Relaxed crystal structures

TaNCl (R-3m), relaxed in r2SCAN+rVV10:
{"group": "R-3m", "cell": {"a": 3.536, "c": 26.641}, "sites": [["Ta", "6c", 0, 0, 0.1235], ["N", "6c", 0, 0, 0.2017], ["Cl", "6c", 0, 0, 0.3895]]}

Ta6C2NCl6 (C2/m), relaxed in r2SCAN+rVV10:
{"group": "C2/m", "cell": {"a": 5.376, "b": 9.312, "c": 9.466, "beta": 100.93}, "sites": [["N", "2a", 0, 0, 0], ["C", "4g", 0, 0.3333, 0], ["Ta", "4i", 0.7099, 0, 0.1421], ["Ta", "8j", 0.7163, 0.3312, 0.1422], ["Cl", "4i", 0.1113, 0, 0.3333], ["Cl", "8j", 0.112, 0.3334, 0.335]]}

Ta6C2NCl6 (P-31m), relaxed in r2SCAN+rVV10:
{"group": "P-31m", "cell": {"a": 5.834, "c": 8.584}, "sites": [["N", "1a", 0, 0, 0], ["C", "2c", "1/3", "2/3", 0], ["Ta", "6k", 0.3322, 0, 0.1139], ["Cl", "6k", 0.6661, 0, 0.3231]]}

TaS2 (P-62c), relaxed in vdW-DF-cx:
{"group": "P-62c", "cell": {"a": 8.73, "c": 12.573}, "sites": [["Ta", "2b", 0, 0, 0.25], ["Ta", "6h", 0.1422, 0.4294, 0.25], ["Ta", "6h", 0.8575, 0.5716, 0.25], ["S", "4f", "1/3", "2/3", 0.1247], ["S", "12i", 0.4765, 0.0962, 0.125], ["S", "12i", 0.1898, 0.2392, 0.1259]]}

TaMoSe (P4/nmm), relaxed in r2SCAN+rVV10:
{"group": "P4/nmm", "origin": 2, "cell": {"a": 3.314, "c": 10.019}, "sites": [["Mo", "2c", 0.25, 0.25, 0.0738], ["Ta", "2c", 0.25, 0.25, 0.7733], ["Se", "2c", 0.25, 0.25, 0.3533]]}

TaS2 (P-3), relaxed in r2SCAN+rVV10:
{"group": "P-3", "cell": {"a": 12.147, "c": 6.02}, "sites": [["Ta", "1a", 0, 0, 0], ["Ta", "6g", 0.0716, 0.2889, 0.0004], ["Ta", "6g", 0.1516, 0.634, -0.0007], ["S", "2d", "1/3", "2/3", 0.2409], ["S", "6g", 0.8755, 0.8252, 0.2697], ["S", "6g", 0.6462, 0.8986, 0.2655], ["S", "6g", 0.4076, 0.9724, 0.2394], ["S", "6g", 0.486, 0.2864, 0.2408]]}
